Relaxed structures: P-3m1 HfTe2(0001) on I41/amd HfSiO4(100)

6 cells of HfTe2(0001) on 2 of HfSiO4(100), with [1-100] along [010]; the film is strained by +0.3% and −4.5% in the plane and +1.9% along its normal. The learned potential PET-MAD placed the film on the substrate, for up to three pairs of terminations. DFT then relaxed up to 6 Å on each side of the interface, with the rest of the substrate held and the rest of the film rigid, and the same atoms of each slab alone.

The interface (36 Hf, 96 O, 24 Si and 24 Te atoms), relaxed in r2SCAN+rVV10:
180
Lattice="0 6.557 0 -11.925 0 0 0 0 46.08" pbc="T T F"
O -6.214 0.001 7.11
O -0.252 0.001 7.11
O -7.203 3.277 7.11
O -1.241 3.277 7.11
O -8.563 1.182 8.163
O -2.6 1.182 8.163
O -10.816 2.094 8.162
O -4.853 2.094 8.162
Si -5.999 3.277 8.166
Si -0.037 3.277 8.166
O -10.817 4.462 8.161
O -4.854 4.462 8.161
O -8.564 5.371 8.161
O -2.601 5.371 8.161
Si -7.418 6.555 8.167
Si -1.455 6.555 8.167
Hf -8.875 3.277 8.344
Hf -2.912 3.277 8.344
Hf -10.506 6.556 8.344
Hf -4.543 6.556 8.344
O -6.978 3.279 9.516
O -1.015 3.279 9.516
O -6.438 6.555 9.515
O -0.475 6.555 9.515
O -9.338 3.279 10.363
O -3.375 3.279 10.363
O -10.043 6.555 10.364
O -4.08 6.555 10.364
Hf -5.984 0 11.567
Hf -0.022 0 11.567
O -7.882 1.214 11.578
O -1.919 1.214 11.578
O -11.498 2.063 11.579
O -5.535 2.063 11.579
Si -10.425 3.277 11.576
Hf -7.432 3.279 11.567
Si -4.463 3.277 11.576
Hf -1.469 3.279 11.567
O -11.497 4.492 11.579
O -5.534 4.492 11.579
O -7.881 5.342 11.578
O -1.919 5.342 11.578
Si -8.953 6.556 11.575
Si -2.991 6.556 11.575
O -10.021 0 12.79
O -4.058 0 12.79
O -9.358 3.279 12.79
O -3.395 3.279 12.79
O -6.376 0 13.642
O -0.414 0 13.642
O -7.039 3.279 13.642
O -1.077 3.279 13.642
Hf -10.434 0 14.855
Si -7.453 0 14.855
Hf -4.472 0 14.855
Si -1.491 0 14.855
O -8.53 1.213 14.855
O -2.567 1.213 14.855
O -10.848 2.065 14.855
O -4.886 2.065 14.855
Hf -8.944 3.279 14.855
Si -5.963 3.279 14.855
Hf -2.981 3.279 14.855
Si 0 3.279 14.855
O -10.848 4.492 14.855
O -4.886 4.492 14.855
O -8.53 5.344 14.855
O -2.567 5.344 14.855
O -6.376 0 16.069
O -0.414 0 16.069
O -7.039 3.279 16.069
O -1.077 3.279 16.069
O -10.021 0 16.921
O -4.058 0 16.921
O -9.358 3.279 16.921
O -3.395 3.279 16.921
Si -8.944 0 18.134
Hf -5.963 0 18.134
Si -2.981 0 18.134
Hf 0 0 18.134
O -7.867 1.213 18.134
O -1.904 1.213 18.134
O -11.511 2.065 18.134
O -5.549 2.065 18.134
Si -10.434 3.279 18.134
Hf -7.453 3.279 18.134
Si -4.472 3.279 18.134
Hf -1.491 3.279 18.134
O -11.511 4.492 18.134
O -5.549 4.492 18.134
O -7.867 5.344 18.134
O -1.904 5.344 18.134
O -10.021 0 19.347
O -4.058 0 19.347
O -9.358 3.279 19.347
O -3.395 3.279 19.347
O -6.376 0 20.199
O -0.414 0 20.199
O -7.039 3.279 20.199
O -1.077 3.279 20.199
Hf -10.415 -0.001 21.419
Si -7.445 0 21.414
Hf -4.453 0 21.418
Si -1.482 0 21.414
O -8.517 1.216 21.413
O -2.552 1.216 21.413
O -10.862 2.062 21.414
O -4.9 2.062 21.412
Hf -8.963 3.278 21.419
Si -5.971 3.278 21.414
Hf -3 3.278 21.418
Si -0.008 3.278 21.414
O -10.862 4.494 21.413
O -4.9 4.495 21.413
O -8.516 5.34 21.413
O -2.553 5.341 21.413
O -6.355 0.001 22.627
O -7.061 3.276 22.627
O -1.098 3.281 22.627
O -0.392 6.555 22.627
O -4 0 23.463
O -9.415 3.282 23.467
O -3.453 3.274 23.463
O -9.963 6.556 23.468
Hf -11.871 0.006 24.653
Hf -7.506 3.284 24.653
Hf -1.544 3.272 24.651
Hf -5.909 6.55 24.651
Si -8.978 0.008 24.805
O -7.833 1.19 24.811
O -1.872 1.176 24.797
O -11.543 2.101 24.794
O -5.582 2.087 24.816
Si -10.4 3.286 24.805
Si -4.438 3.269 24.799
O -11.544 4.468 24.82
O -5.581 4.455 24.789
O -7.835 5.379 24.801
O -1.87 5.366 24.808
Si -3.014 6.548 24.799
O -10.182 0.025 25.866
O -9.195 3.298 25.866
O -3.235 3.257 25.861
O -4.218 6.529 25.86
Te -0.689 1.607 28.526
Te -6.649 4.886 28.525
Te -8.637 1.589 28.569
Te -4.661 1.624 28.573
Te -10.627 4.867 28.572
Te -2.674 4.902 28.571
Hf -10.616 2.651 30.343
Hf -6.653 2.654 30.347
Hf -2.681 2.678 30.345
Hf -8.647 5.928 30.343
Hf -0.683 5.933 30.349
Hf -4.656 5.957 30.344
Te -10.626 0.443 32.132
Te -6.653 0.439 32.127
Te -2.67 0.459 32.127
Te -8.635 3.721 32.132
Te -4.668 3.738 32.127
Te -0.684 3.717 32.128
Te -8.636 1.491 35.389
Te -4.661 1.491 35.389
Te -0.685 1.491 35.389
Te -10.623 4.769 35.389
Te -6.648 4.769 35.389
Te -2.673 4.769 35.389
Hf -10.621 2.546 37.174
Hf -6.646 2.546 37.174
Hf -2.671 2.546 37.174
Hf -8.634 5.825 37.174
Hf -4.659 5.825 37.174
Hf -0.684 5.825 37.174
Te -10.621 0.333 38.962
Te -6.646 0.333 38.962
Te -2.671 0.333 38.962
Te -8.633 3.612 38.962
Te -4.658 3.612 38.962
Te -0.683 3.612 38.962

The strained slab of P-3m1 HfTe2(0001) alone (12 Hf and 24 Te atoms), relaxed in r2SCAN+rVV10:
36
Lattice="0 6.557 0 -11.925 0 0 0 0 24" pbc="T T F"
Te -8.633 1.603 6.769
Te -4.658 1.604 6.77
Te -0.683 1.603 6.77
Te -10.62 4.882 6.77
Te -6.645 4.883 6.77
Te -2.67 4.882 6.77
Hf -10.618 2.656 8.557
Hf -6.643 2.657 8.557
Hf -2.668 2.658 8.557
Hf -8.632 5.935 8.557
Hf -4.657 5.936 8.558
Hf -0.682 5.936 8.558
Te -10.619 0.449 10.345
Te -6.645 0.45 10.344
Te -2.67 0.449 10.344
Te -8.633 3.727 10.345
Te -4.657 3.728 10.344
Te -0.682 3.727 10.345
Te -8.621 1.494 13.658
Te -4.646 1.494 13.658
Te -0.671 1.494 13.658
Te -10.608 4.772 13.658
Te -6.633 4.772 13.658
Te -2.658 4.772 13.658
Hf -10.606 2.549 15.443
Hf -6.631 2.549 15.443
Hf -2.656 2.549 15.443
Hf -8.619 5.828 15.443
Hf -4.644 5.828 15.443
Hf -0.669 5.828 15.443
Te -10.606 0.336 17.231
Te -6.631 0.336 17.231
Te -2.656 0.336 17.231
Te -8.618 3.614 17.231
Te -4.643 3.614 17.231
Te -0.668 3.614 17.231
